Relaxed structures from a DFT study of these cases:
- a 2-atom Mo cluster on bare RuO2(110)
- a single Mo adatom on bare RuO2(110)
- a 3-atom Mo cluster on bare RuO2(110)
- a 4-atom Mo cluster on bare RuO2(110)
- a 5-atom Mo cluster on bare RuO2(110)
- a 6-atom Mo cluster on bare RuO2(110)

They can include metastable forms and reference structures, such as a clean host or a free molecule. Learned potentials proposed many of the starting structures, and made any amorphous part.

A slab (Mo6O72Ru36, net moment 3 μB), relaxed in PBEsol with the first 36 atoms held:
114
Lattice="11.253 0 0 -4.1649 10.4539 0 0 0 27.3" pbc="T T F"
O 0 0 2
O 8.684 1.742 2
O 6.114 3.484 2
O 3.544 5.227 2
O 0.975 6.969 2
O -1.595 8.711 2
O 2.367 0.725 3.229
Ru 4.342 0.871 3.229
Ru 9.968 0.871 3.229
O 6.316 1.017 3.229
O -0.202 2.467 3.229
Ru 1.772 2.613 3.229
Ru 7.399 2.613 3.229
O 3.747 2.759 3.229
O 8.481 4.21 3.229
Ru -0.797 4.356 3.229
Ru 4.829 4.356 3.229
O 1.177 4.502 3.229
O 5.912 5.952 3.229
Ru 2.259 6.098 3.229
Ru 7.886 6.098 3.229
O -1.393 6.244 3.229
O 3.342 7.694 3.229
Ru -0.31 7.84 3.229
Ru 5.316 7.84 3.229
O 7.291 7.986 3.229
O 0.772 9.437 3.229
Ru -2.88 9.582 3.229
Ru 2.747 9.582 3.229
O 4.721 9.728 3.229
O 0 0 4.457
O 8.684 1.742 4.457
O 6.114 3.484 4.457
O 3.544 5.227 4.457
O 0.975 6.969 4.457
O -1.595 8.711 4.457
O 4.319 0.883 5.095
O 1.748 2.635 5.112
O -0.798 4.374 5.122
O 7.903 6.104 5.122
O 5.345 7.826 5.112
O 2.767 9.566 5.095
O 6.713 1.602 6.329
Ru 3.031 1.764 6.299
Ru 0.475 3.497 6.347
O 8.089 3.632 6.334
Ru 6.618 6.962 6.347
Ru 4.062 8.695 6.299
Ru 1.46 10.45 6.262
Ru 0 0.007 6.405
O 1.965 0.147 6.372
Ru 8.678 1.753 6.353
O -0.6 1.888 6.368
O 4.15 3.347 6.36
Ru 6.126 3.483 6.353
O 1.577 5.089 6.391
Ru -2.075 5.237 6.357
Ru 3.552 5.229 6.405
O 5.521 5.368 6.368
O -0.987 6.841 6.409
Ru 0.982 6.969 6.398
O 2.954 7.106 6.372
O 7.688 8.575 6.391
Ru -1.598 8.719 6.398
O 0.375 8.85 6.376
O 5.118 10.321 6.36
O 4.343 0.89 7.459
O 2.764 9.591 7.459
O 1.742 2.619 7.553
O -0.809 4.353 7.606
O 7.888 6.086 7.606
O 5.332 7.814 7.553
O 8.732 1.835 8.257
O 6.183 3.563 8.257
O 3.551 5.178 8.355
O 0.987 6.888 8.38
O -1.675 8.693 8.38
O 7.041 10.442 8.355
O 2.322 0.701 9.304
O 6.309 1.006 9.313
O 3.695 2.733 9.31
O 3.336 7.643 9.305
O 0.758 9.416 9.279
O 4.715 9.671 9.31
Ru 4.324 0.847 9.383
Ru 2.732 9.557 9.383
Ru 9.877 0.967 9.494
Ru 4.953 4.306 9.494
Ru -0.838 4.36 9.497
Ru 7.905 6.062 9.497
Ru 1.689 2.594 9.556
Ru 7.416 2.638 9.552
Ru 2.215 5.987 9.6
Ru -0.343 7.791 9.554
Ru 5.329 7.755 9.556
Ru -2.966 9.5 9.6
O -0.253 2.488 9.733
O 8.475 4.2 9.716
O 5.949 5.912 9.733
O -1.393 6.242 9.697
O 1.105 4.453 9.772
O 7.272 7.901 9.772
O 3.538 4.692 11.004
O 6.594 10.249 11.004
Mo 2.502 0.464 11.221
Mo 3.925 2.808 11.242
Mo 3.049 7.722 11.221
Mo 0.678 9.297 11.237
Mo 4.7 9.912 11.242
Mo 6.428 1.182 11.263
O 7.74 0.372 12.448
O 5.191 2.101 12.448
O 1.848 8.363 12.493
O -0.623 10.039 12.493

A slab (Mo6O72Ru36, net moment 4 μB), relaxed in PBEsol with the first 36 atoms held:
114
Lattice="11.253 0 0 -4.1649 10.4539 0 0 0 27.3" pbc="T T F"
O 0 0 2
O 8.684 1.742 2
O 6.114 3.484 2
O 3.544 5.227 2
O 0.975 6.969 2
O -1.595 8.711 2
O 2.367 0.725 3.229
Ru 4.342 0.871 3.229
Ru 9.968 0.871 3.229
O 6.316 1.017 3.229
O -0.202 2.467 3.229
Ru 1.772 2.613 3.229
Ru 7.399 2.613 3.229
O 3.747 2.759 3.229
O 8.481 4.21 3.229
Ru -0.797 4.356 3.229
Ru 4.829 4.356 3.229
O 1.177 4.502 3.229
O 5.912 5.952 3.229
Ru 2.259 6.098 3.229
Ru 7.886 6.098 3.229
O -1.393 6.244 3.229
O 3.342 7.694 3.229
Ru -0.31 7.84 3.229
Ru 5.316 7.84 3.229
O 7.291 7.986 3.229
O 0.772 9.437 3.229
Ru -2.88 9.582 3.229
Ru 2.747 9.582 3.229
O 4.721 9.728 3.229
O 0 0 4.457
O 8.684 1.742 4.457
O 6.114 3.484 4.457
O 3.544 5.227 4.457
O 0.975 6.969 4.457
O -1.595 8.711 4.457
O 4.336 0.865 5.099
O 1.754 2.619 5.098
O -0.8 4.351 5.108
O 7.899 6.083 5.099
O 5.313 7.832 5.099
O 2.736 9.568 5.111
Ru 3.047 1.742 6.288
Ru 0.477 3.486 6.319
Ru -2.076 5.218 6.319
Ru 6.605 6.96 6.287
Ru 4.024 8.703 6.31
Ru 1.456 10.444 6.31
O 1.964 0.134 6.378
O 6.712 1.598 6.371
Ru 8.68 1.736 6.385
O -0.601 1.872 6.378
O 4.139 3.341 6.359
Ru 6.107 3.478 6.402
O 8.076 3.619 6.378
O 1.575 5.082 6.378
Ru 3.543 5.219 6.41
O 5.512 5.359 6.377
O -1 6.828 6.378
Ru 0.969 6.96 6.389
O 2.939 7.099 6.381
O 7.686 8.566 6.359
Ru -1.601 8.707 6.411
O 0.368 8.842 6.382
O 5.115 10.311 6.371
Ru 7.085 10.444 6.402
O 4.334 0.896 7.476
O 1.765 2.618 7.522
O 7.894 6.093 7.521
O 5.343 7.843 7.475
O 2.755 9.596 7.549
O -0.795 4.357 7.566
O 8.734 1.815 8.319
O 6.078 3.468 8.338
O 0.933 6.907 8.334
O 7.086 10.415 8.338
O 3.557 5.182 8.361
O -1.642 8.706 8.365
O 3.342 7.718 9.307
O 0.788 9.45 9.315
Ru 4.223 0.942 9.43
O 6.297 1.046 9.44
Ru 1.73 2.623 9.388
Ru 7.911 6.062 9.387
Ru 5.423 7.756 9.433
O 4.755 9.722 9.447
Ru 10.019 0.947 9.524
O -0.186 2.508 9.55
Ru 7.451 2.688 9.521
O 8.514 4.24 9.55
Ru -0.795 4.357 9.457
Ru 2.228 6.037 9.539
Ru -0.354 7.789 9.541
Ru 2.762 9.607 9.545
O 2.246 0.757 9.594
O 3.654 2.78 9.627
Ru 4.832 4.303 9.614
O 1.153 4.465 9.643
O 5.987 5.851 9.59
O -1.416 6.207 9.642
O 7.341 7.906 9.629
Ru -2.933 9.564 9.617
O 8.827 1.954 10.852
O 5.955 3.207 10.942
O 1.137 7.201 10.886
O 6.882 10.2 10.944
O 3.6 5.226 11.04
O -1.621 8.746 11.028
Mo 3.865 7.113 11.081
Mo 0.032 9.706 11.095
Mo 6.001 1.287 11.348
Mo 5.078 9.537 11.358
Mo 2.037 8.578 11.891
Mo 8.077 0.858 12.212

A slab (Mo6O72Ru36, net moment 3.6 μB), relaxed in PBEsol with the first 36 atoms held:
114
Lattice="11.253 0 0 -4.1649 10.4539 0 0 0 27.3" pbc="T T F"
O 0 0 2
O 8.684 1.742 2
O 6.114 3.484 2
O 3.544 5.227 2
O 0.975 6.969 2
O -1.595 8.711 2
O 2.367 0.725 3.229
Ru 4.342 0.871 3.229
Ru 9.968 0.871 3.229
O 6.316 1.017 3.229
O -0.202 2.467 3.229
Ru 1.772 2.613 3.229
Ru 7.399 2.613 3.229
O 3.747 2.759 3.229
O 8.481 4.21 3.229
Ru -0.797 4.356 3.229
Ru 4.829 4.356 3.229
O 1.177 4.502 3.229
O 5.912 5.952 3.229
Ru 2.259 6.098 3.229
Ru 7.886 6.098 3.229
O -1.393 6.244 3.229
O 3.342 7.694 3.229
Ru -0.31 7.84 3.229
Ru 5.316 7.84 3.229
O 7.291 7.986 3.229
O 0.772 9.437 3.229
Ru -2.88 9.582 3.229
Ru 2.747 9.582 3.229
O 4.721 9.728 3.229
O 0 0 4.457
O 8.684 1.742 4.457
O 6.114 3.484 4.457
O 3.544 5.227 4.457
O 0.975 6.969 4.457
O -1.595 8.711 4.457
O 4.348 0.885 5.112
O 1.792 2.615 5.108
O -0.771 4.362 5.102
O 7.895 6.11 5.095
O 5.313 7.87 5.097
O 2.744 9.603 5.104
Ru 5.627 0.014 6.323
Ru 3.075 1.76 6.327
Ru 0.503 3.494 6.312
Ru -2.066 5.227 6.29
O 5.517 5.373 6.341
Ru 6.594 6.981 6.284
Ru 4.03 8.721 6.305
Ru 0.009 0.014 6.407
O 1.976 0.157 6.369
O 6.727 1.614 6.397
Ru 8.698 1.75 6.415
O -0.588 1.893 6.373
O 4.158 3.366 6.389
Ru 6.126 3.497 6.388
O 8.101 3.627 6.351
O 1.583 5.104 6.376
Ru 3.551 5.245 6.401
O -0.993 6.845 6.384
Ru 0.983 6.983 6.395
O 2.945 7.119 6.35
O 7.694 8.583 6.384
Ru -1.586 8.728 6.391
O 0.384 8.861 6.357
O 5.129 10.319 6.4
O -0.753 4.37 7.523
O 7.846 6.054 7.462
O 5.262 7.784 7.497
O 2.739 9.592 7.538
O 4.352 0.883 7.565
O 1.8 2.638 7.551
O 6.104 3.531 8.312
O 3.546 5.283 8.341
O 1.061 7.017 8.327
O -1.483 8.845 8.327
O 0.029 0.073 8.357
O 8.72 1.774 8.371
O 7.273 8.039 9.115
Ru 1.825 2.622 9.426
O 8.529 4.274 9.37
Ru 7.869 6.177 9.411
O -1.356 6.325 9.363
Ru 2.775 9.673 9.404
Ru 4.385 0.929 9.45
Ru 7.369 2.634 9.526
O 3.769 2.774 9.538
Ru -0.709 4.361 9.527
Ru 5.246 7.945 9.503
Ru -0.183 7.974 9.531
Ru -2.8 9.673 9.526
O 4.694 9.837 9.53
Ru 9.999 0.912 9.61
O 6.32 1.055 9.574
O -0.102 2.456 9.626
Ru 4.795 4.381 9.577
Ru 2.327 6.155 9.618
O 0.862 9.548 9.648
O 2.432 0.792 9.669
O 5.901 6.015 9.729
O 3.343 7.81 9.747
O 1.265 4.484 9.783
O 3.604 5.297 10.73
O 6.239 3.787 10.856
O 0.901 6.881 10.893
O 8.724 1.865 10.983
Mo 6.947 8.37 10.992
O -1.422 8.884 10.985
O 6.941 10.256 11.05
Mo 8.952 3.741 11.244
Mo -1.88 7.042 11.163
Mo 0.002 5.309 11.622
Mo 7.029 5.432 11.606
Mo -1.956 5.405 13.054

A slab (Mo6O72Ru36, net moment 4.2 μB), relaxed in PBEsol with the first 36 atoms held:
114
Lattice="11.253 0 0 -4.1649 10.4539 0 0 0 27.3" pbc="T T F"
O 0 0 2
O 8.684 1.742 2
O 6.114 3.484 2
O 3.544 5.227 2
O 0.975 6.969 2
O -1.595 8.711 2
O 2.367 0.725 3.229
Ru 4.342 0.871 3.229
Ru 9.968 0.871 3.229
O 6.316 1.017 3.229
O -0.202 2.467 3.229
Ru 1.772 2.613 3.229
Ru 7.399 2.613 3.229
O 3.747 2.759 3.229
O 8.481 4.21 3.229
Ru -0.797 4.356 3.229
Ru 4.829 4.356 3.229
O 1.177 4.502 3.229
O 5.912 5.952 3.229
Ru 2.259 6.098 3.229
Ru 7.886 6.098 3.229
O -1.393 6.244 3.229
O 3.342 7.694 3.229
Ru -0.31 7.84 3.229
Ru 5.316 7.84 3.229
O 7.291 7.986 3.229
O 0.772 9.437 3.229
Ru -2.88 9.582 3.229
Ru 2.747 9.582 3.229
O 4.721 9.728 3.229
O 0 0 4.457
O 8.684 1.742 4.457
O 6.114 3.484 4.457
O 3.544 5.227 4.457
O 0.975 6.969 4.457
O -1.595 8.711 4.457
O 4.319 0.884 5.093
O 1.749 2.634 5.11
O -0.798 4.373 5.12
O 7.902 6.104 5.121
O 5.344 7.825 5.11
O 2.767 9.565 5.093
O 6.714 1.603 6.328
Ru 3.031 1.764 6.297
Ru 0.475 3.496 6.344
O 8.089 3.631 6.338
Ru 6.616 6.962 6.344
Ru 4.062 8.695 6.297
Ru 1.46 10.45 6.26
Ru 0 0.007 6.407
O 1.964 0.146 6.371
Ru 8.678 1.752 6.355
O -0.6 1.887 6.369
O 4.15 3.348 6.358
Ru 6.125 3.483 6.355
O 1.576 5.089 6.389
Ru -2.075 5.238 6.355
Ru 3.551 5.229 6.407
O 5.52 5.368 6.369
O -0.987 6.841 6.41
Ru 0.982 6.969 6.399
O 2.953 7.105 6.371
O 7.689 8.574 6.389
Ru -1.598 8.718 6.399
O 0.375 8.85 6.375
O 5.118 10.321 6.358
O 4.343 0.89 7.457
O 2.764 9.59 7.457
O 1.743 2.619 7.55
O -0.806 4.354 7.601
O 7.888 6.089 7.6
O 5.332 7.815 7.55
O 8.734 1.833 8.255
O 6.18 3.565 8.255
O 3.545 5.174 8.353
O 0.986 6.886 8.377
O -1.676 8.691 8.377
O 7.039 10.435 8.353
O 2.323 0.695 9.302
O 6.309 1.006 9.308
O 3.697 2.729 9.309
O 3.331 7.642 9.303
O 0.756 9.412 9.275
O 4.711 9.671 9.309
Ru 4.325 0.844 9.383
Ru 2.728 9.557 9.383
Ru 9.879 0.965 9.491
Ru 7.418 2.642 9.543
Ru 4.95 4.307 9.491
Ru -0.834 4.357 9.493
Ru 7.901 6.064 9.493
Ru -0.347 7.786 9.548
Ru 1.691 2.588 9.553
Ru 2.213 5.983 9.599
Ru 5.323 7.755 9.554
Ru -2.97 9.497 9.599
O -0.251 2.483 9.72
O 8.477 4.204 9.694
O 5.944 5.912 9.719
O -1.396 6.239 9.672
O 1.105 4.448 9.766
O 7.268 7.9 9.766
O 3.533 4.684 11.007
O 6.588 10.242 11.008
Mo 2.506 0.452 11.217
Mo 3.925 2.804 11.24
Mo 3.038 7.722 11.217
Mo 0.676 9.295 11.233
Mo 4.697 9.91 11.24
Mo 6.429 1.183 11.259
O 7.734 0.372 12.447
O 5.192 2.096 12.447
O 1.84 8.36 12.495
O -0.623 10.03 12.495

A slab (Mo6O72Ru36, net moment 7.5 μB), relaxed in r2SCAN+rVV10 with the first 36 atoms held:
114
Lattice="11.253 0 0 -4.1649 10.4539 0 0 0 27.3" pbc="T T F"
O 0 0 2
O 8.684 1.742 2
O 6.114 3.484 2
O 3.544 5.227 2
O 0.975 6.969 2
O -1.595 8.711 2
O 2.367 0.725 3.229
Ru 4.342 0.871 3.229
Ru 9.968 0.871 3.229
O 6.316 1.017 3.229
O -0.202 2.467 3.229
Ru 1.772 2.613 3.229
Ru 7.399 2.613 3.229
O 3.747 2.759 3.229
O 8.481 4.21 3.229
Ru -0.797 4.356 3.229
Ru 4.829 4.356 3.229
O 1.177 4.502 3.229
O 5.912 5.952 3.229
Ru 2.259 6.098 3.229
Ru 7.886 6.098 3.229
O -1.393 6.244 3.229
O 3.342 7.694 3.229
Ru -0.31 7.84 3.229
Ru 5.316 7.84 3.229
O 7.291 7.986 3.229
O 0.772 9.437 3.229
Ru -2.88 9.582 3.229
Ru 2.747 9.582 3.229
O 4.721 9.728 3.229
O 0 0 4.457
O 8.684 1.742 4.457
O 6.114 3.484 4.457
O 3.544 5.227 4.457
O 0.975 6.969 4.457
O -1.595 8.711 4.457
O 4.337 0.856 5.096
O 1.758 2.613 5.092
O -0.802 4.348 5.098
O 7.891 6.084 5.092
O 5.304 7.831 5.096
O 2.736 9.568 5.108
Ru 3.054 1.733 6.302
Ru 0.478 3.482 6.324
Ru 9.173 5.218 6.324
Ru 6.593 6.963 6.302
Ru 4.019 8.704 6.335
Ru 1.46 10.44 6.336
O 1.969 0.138 6.393
O 6.707 1.589 6.378
Ru 8.679 1.736 6.398
O -0.595 1.879 6.386
O 4.133 3.33 6.364
Ru 6.105 3.477 6.415
O 8.08 3.627 6.387
O 1.567 5.07 6.382
Ru 3.539 5.214 6.427
O 5.513 5.365 6.391
O -1.008 6.817 6.384
Ru 0.967 6.957 6.418
O 2.942 7.105 6.405
O 7.678 8.556 6.364
Ru -1.604 8.702 6.428
O 0.373 8.847 6.405
O 5.108 10.303 6.379
Ru 7.084 10.442 6.416
O 4.338 0.896 7.512
O 1.774 2.62 7.548
O 7.893 6.103 7.547
O 5.342 7.845 7.511
O -0.793 4.362 7.599
O 2.761 9.604 7.594
O 8.724 1.801 8.329
O 6.07 3.449 8.36
O 3.537 5.159 8.387
O 0.904 6.866 8.366
O -1.656 8.679 8.39
O 7.072 10.4 8.361
O 3.323 7.692 9.316
O 0.773 9.421 9.323
Ru 1.725 2.614 9.397
Ru 7.905 6.054 9.396
Ru 4.239 0.917 9.468
O 6.304 1.032 9.495
Ru -0.804 4.345 9.463
Ru 5.395 7.761 9.47
O 4.739 9.723 9.501
O 2.249 0.746 9.608
Ru 10.002 0.938 9.558
O -0.189 2.482 9.587
Ru 7.448 2.668 9.556
O 8.49 4.228 9.59
Ru 4.827 4.285 9.634
O 5.976 5.849 9.603
Ru 2.211 6.013 9.585
Ru -0.37 7.765 9.588
Ru -2.947 9.554 9.637
Ru 2.746 9.582 9.599
O 3.651 2.757 9.67
O 7.321 7.894 9.673
O 1.139 4.449 9.785
O -1.425 6.189 9.783
O 8.853 1.991 10.926
O 5.962 3.183 10.986
O 1.091 7.133 10.992
O 6.857 10.198 10.988
O 3.629 5.234 11.099
Mo 3.849 7.12 11.103
O -1.623 8.781 11.091
Mo 0.047 9.696 11.115
Mo 6.005 1.262 11.416
Mo 5.055 9.53 11.424
Mo 1.978 8.483 11.993
Mo 8.099 0.888 12.276

A slab (Mo6O72Ru36, net moment 4.8 μB), relaxed in RPBE with the first 36 atoms held:
114
Lattice="11.253 0 0 -4.1649 10.4539 0 0 0 27.3" pbc="T T F"
O 0 0 2
O 8.684 1.742 2
O 6.114 3.484 2
O 3.544 5.227 2
O 0.975 6.969 2
O -1.595 8.711 2
O 2.367 0.725 3.229
Ru 4.342 0.871 3.229
Ru 9.968 0.871 3.229
O 6.316 1.017 3.229
O -0.202 2.467 3.229
Ru 1.772 2.613 3.229
Ru 7.399 2.613 3.229
O 3.747 2.759 3.229
O 8.481 4.21 3.229
Ru -0.797 4.356 3.229
Ru 4.829 4.356 3.229
O 1.177 4.502 3.229
O 5.912 5.952 3.229
Ru 2.259 6.098 3.229
Ru 7.886 6.098 3.229
O -1.393 6.244 3.229
O 3.342 7.694 3.229
Ru -0.31 7.84 3.229
Ru 5.316 7.84 3.229
O 7.291 7.986 3.229
O 0.772 9.437 3.229
Ru -2.88 9.582 3.229
Ru 2.747 9.582 3.229
O 4.721 9.728 3.229
O 0 0 4.457
O 8.684 1.742 4.457
O 6.114 3.484 4.457
O 3.544 5.227 4.457
O 0.975 6.969 4.457
O -1.595 8.711 4.457
O 4.34 0.856 5.139
O 1.754 2.616 5.136
O -0.805 4.344 5.146
O 7.896 6.082 5.136
O 5.303 7.833 5.139
O 2.74 9.573 5.157
O 1.963 0.141 6.436
O 6.708 1.595 6.449
Ru 3.052 1.733 6.364
O 4.135 3.328 6.398
Ru 0.477 3.485 6.397
O 1.574 5.079 6.435
Ru -2.077 5.217 6.397
Ru 3.549 5.211 6.444
O 5.519 5.36 6.436
O -1.003 6.827 6.435
Ru 6.595 6.961 6.364
O 2.945 7.097 6.448
O 7.675 8.557 6.399
Ru -1.612 8.71 6.445
Ru 4.022 8.704 6.409
O 0.364 8.847 6.449
O 5.113 10.306 6.448
Ru 1.458 10.442 6.409
Ru 8.679 1.736 6.455
O -0.596 1.869 6.468
Ru 6.097 3.477 6.487
O 8.071 3.622 6.467
Ru 0.971 6.963 6.455
Ru 7.088 10.435 6.488
O 4.334 0.904 7.613
O 1.78 2.628 7.637
O 7.897 6.111 7.637
O 5.351 7.845 7.613
O -0.791 4.365 7.691
O 2.744 9.578 7.688
O 8.705 1.773 8.434
O 3.575 5.15 8.448
O 6.003 3.44 8.497
O 0.942 6.921 8.458
O -1.679 8.712 8.451
O 7.088 10.334 8.498
Ru 1.72 2.604 9.525
Ru 7.897 6.046 9.525
O 3.369 7.648 9.496
O 0.716 9.446 9.5
Ru 4.213 0.947 9.624
Ru -0.822 4.319 9.623
Ru 2.268 5.958 9.605
Ru 5.432 7.75 9.626
Ru -0.444 7.798 9.607
Ru 9.995 0.904 9.701
O 6.292 1 9.667
O -0.201 2.465 9.673
Ru 7.419 2.65 9.7
O 8.478 4.21 9.674
O 5.998 5.854 9.75
O 4.714 9.7 9.67
O 2.243 0.769 9.754
O 1.142 4.453 9.833
O -1.424 6.194 9.833
Ru 2.715 9.536 9.773
O 3.628 2.798 9.936
Ru 4.803 4.343 9.913
O 7.368 7.889 9.936
Ru -2.883 9.552 9.917
O 8.837 1.969 11.111
O 5.981 3.187 11.232
O 1.078 7.109 11.173
O 6.851 10.211 11.237
Mo 3.866 6.98 11.32
Mo -0.094 9.666 11.326
Mo 5.975 1.241 11.597
Mo 5.045 9.491 11.601
O 4.218 5.287 11.845
O -1.798 9.352 11.849
Mo 1.943 8.429 12.17
Mo 8.082 0.868 12.487

A slab (Mo6O72Ru36, net moment 8 μB), relaxed in r2SCAN+rVV10 with the first 36 atoms held:
114
Lattice="11.253 0 0 -4.1649 10.4539 0 0 0 27.3" pbc="T T F"
O 0 0 2
O 8.684 1.742 2
O 6.114 3.484 2
O 3.544 5.227 2
O 0.975 6.969 2
O -1.595 8.711 2
O 2.367 0.725 3.229
Ru 4.342 0.871 3.229
Ru 9.968 0.871 3.229
O 6.316 1.017 3.229
O -0.202 2.467 3.229
Ru 1.772 2.613 3.229
Ru 7.399 2.613 3.229
O 3.747 2.759 3.229
O 8.481 4.21 3.229
Ru -0.797 4.356 3.229
Ru 4.829 4.356 3.229
O 1.177 4.502 3.229
O 5.912 5.952 3.229
Ru 2.259 6.098 3.229
Ru 7.886 6.098 3.229
O -1.393 6.244 3.229
O 3.342 7.694 3.229
Ru -0.31 7.84 3.229
Ru 5.316 7.84 3.229
O 7.291 7.986 3.229
O 0.772 9.437 3.229
Ru -2.88 9.582 3.229
Ru 2.747 9.582 3.229
O 4.721 9.728 3.229
O 0 0 4.457
O 8.684 1.742 4.457
O 6.114 3.484 4.457
O 3.544 5.227 4.457
O 0.975 6.969 4.457
O -1.595 8.711 4.457
O 4.348 0.883 5.104
O 1.787 2.615 5.102
O -0.776 4.359 5.098
O 7.892 6.107 5.093
O 5.315 7.867 5.096
O 2.747 9.602 5.098
Ru 5.627 0.009 6.33
Ru 3.071 1.758 6.334
Ru 0.491 3.497 6.329
Ru -2.07 5.226 6.314
Ru 6.599 6.979 6.308
O 2.951 7.128 6.35
Ru 4.038 8.721 6.322
Ru 0.01 0.012 6.424
O 1.983 0.163 6.389
O 6.717 1.601 6.408
Ru 8.696 1.746 6.428
O -0.586 1.899 6.391
O 4.146 3.355 6.394
Ru 6.123 3.492 6.411
O 8.101 3.63 6.368
O 1.575 5.09 6.375
Ru 3.547 5.244 6.407
O 5.519 5.378 6.356
O -0.999 6.834 6.395
Ru 0.982 6.979 6.406
O 7.691 8.573 6.402
Ru -1.585 8.728 6.413
O 0.388 8.866 6.373
O 5.125 10.311 6.411
O 7.843 6.041 7.497
O 5.264 7.783 7.533
O 4.347 0.875 7.602
O 1.79 2.642 7.586
O -0.76 4.371 7.556
O 2.738 9.578 7.573
O 6.085 3.501 8.341
O 1.06 6.988 8.338
O 0.028 0.061 8.383
O 8.7 1.761 8.39
O 3.532 5.281 8.355
O -1.481 8.82 8.372
O 7.258 8.014 9.162
Ru 1.821 2.597 9.444
O 8.518 4.255 9.405
Ru 7.855 6.151 9.45
O -1.365 6.297 9.426
Ru 2.75 9.668 9.425
Ru 4.366 0.908 9.46
Ru 5.23 7.913 9.512
Ru 9.989 0.888 9.631
Ru 7.366 2.614 9.571
O 3.768 2.77 9.633
Ru -0.722 4.335 9.567
Ru 4.784 4.383 9.582
Ru -0.189 7.945 9.585
Ru -2.812 9.65 9.579
O 4.675 9.82 9.552
O 6.301 1.05 9.723
O -0.108 2.431 9.654
O 5.876 5.994 9.701
Ru 2.296 6.155 9.675
O 0.845 9.519 9.741
O 2.417 0.774 9.815
O 3.34 7.811 9.787
O 1.249 4.454 9.866
O 3.544 5.307 10.794
O 6.219 3.774 10.894
O 0.938 6.899 11.007
Mo 6.935 8.39 11.031
O 8.727 1.831 11.069
O -1.435 8.85 11.053
O 6.935 10.256 11.139
Mo -1.89 7.012 11.228
Mo 8.963 3.699 11.27
Mo 7.012 5.41 11.644
Mo 0.025 5.28 11.664
Mo -1.9 5.364 13.108

A slab (Mo6O72Ru36, net moment 3.8 μB), relaxed in RPBE with the first 36 atoms held:
114
Lattice="11.253 0 0 -4.1649 10.4539 0 0 0 27.3" pbc="T T F"
O 0 0 2
O 8.684 1.742 2
O 6.114 3.484 2
O 3.544 5.227 2
O 0.975 6.969 2
O -1.595 8.711 2
O 2.367 0.725 3.229
Ru 4.342 0.871 3.229
Ru 9.968 0.871 3.229
O 6.316 1.017 3.229
O -0.202 2.467 3.229
Ru 1.772 2.613 3.229
Ru 7.399 2.613 3.229
O 3.747 2.759 3.229
O 8.481 4.21 3.229
Ru -0.797 4.356 3.229
Ru 4.829 4.356 3.229
O 1.177 4.502 3.229
O 5.912 5.952 3.229
Ru 2.259 6.098 3.229
Ru 7.886 6.098 3.229
O -1.393 6.244 3.229
O 3.342 7.694 3.229
Ru -0.31 7.84 3.229
Ru 5.316 7.84 3.229
O 7.291 7.986 3.229
O 0.772 9.437 3.229
Ru -2.88 9.582 3.229
Ru 2.747 9.582 3.229
O 4.721 9.728 3.229
O 0 0 4.457
O 8.684 1.742 4.457
O 6.114 3.484 4.457
O 3.544 5.227 4.457
O 0.975 6.969 4.457
O -1.595 8.711 4.457
O 4.342 0.876 5.144
O 1.78 2.613 5.143
O -0.781 4.359 5.145
O 7.896 6.099 5.137
O 5.316 7.859 5.133
O 2.738 9.599 5.136
Ru 5.623 0.009 6.401
O 1.974 0.157 6.441
Ru 3.067 1.754 6.384
O 4.155 3.357 6.438
Ru 0.489 3.496 6.401
O 8.101 3.623 6.431
O 1.573 5.098 6.439
Ru -2.068 5.222 6.389
O 5.519 5.37 6.417
Ru 6.605 6.97 6.368
O 2.94 7.121 6.423
O 7.69 8.575 6.45
Ru 4.026 8.721 6.367
O 0.377 8.86 6.443
Ru 0.008 0.006 6.479
O 6.722 1.606 6.459
Ru 8.697 1.742 6.485
O -0.588 1.889 6.456
Ru 6.126 3.488 6.463
Ru 3.546 5.239 6.459
O -1.003 6.84 6.456
Ru 0.973 6.981 6.474
Ru -1.594 8.726 6.466
O 5.125 10.312 6.459
O 7.864 6.056 7.608
O 5.275 7.816 7.583
O 4.342 0.879 7.673
O 1.796 2.643 7.658
O -0.764 4.357 7.664
O 2.731 9.587 7.655
O 6.114 3.493 8.434
O 3.523 5.245 8.427
O 0.027 0.036 8.504
O 8.701 1.737 8.503
O 0.998 6.974 8.458
O -1.532 8.822 8.482
O 7.225 8.004 9.319
Ru 1.883 2.532 9.547
Ru 4.293 0.938 9.585
O 8.519 4.221 9.636
O 5.844 6.005 9.607
Ru 7.825 6.128 9.63
O -1.387 6.262 9.648
Ru 5.178 7.898 9.591
Ru 2.704 9.641 9.552
O 6.242 1.028 9.739
Ru 7.342 2.592 9.711
Ru -0.698 4.287 9.749
Ru 4.805 4.421 9.729
Ru -0.239 7.932 9.712
O 4.639 9.8 9.736
Ru 9.978 0.859 9.777
O -0.084 2.381 9.792
O 3.806 2.806 9.764
Ru 2.299 6.074 9.768
O 0.79 9.522 9.775
Ru -2.842 9.627 9.764
O 1.281 4.38 9.918
O 3.276 7.757 9.851
O 2.376 0.73 10.187
O 3.63 5.33 10.961
O 6.233 3.811 11.106
O 0.889 6.823 11.121
Mo 6.892 8.246 11.226
O 8.682 1.779 11.3
O -1.445 8.808 11.359
O 6.859 10.088 11.448
Mo 8.98 3.636 11.51
Mo -1.891 6.98 11.467
Mo 0.034 5.247 11.914
Mo 7.083 5.337 12.001
Mo -1.895 5.284 13.397
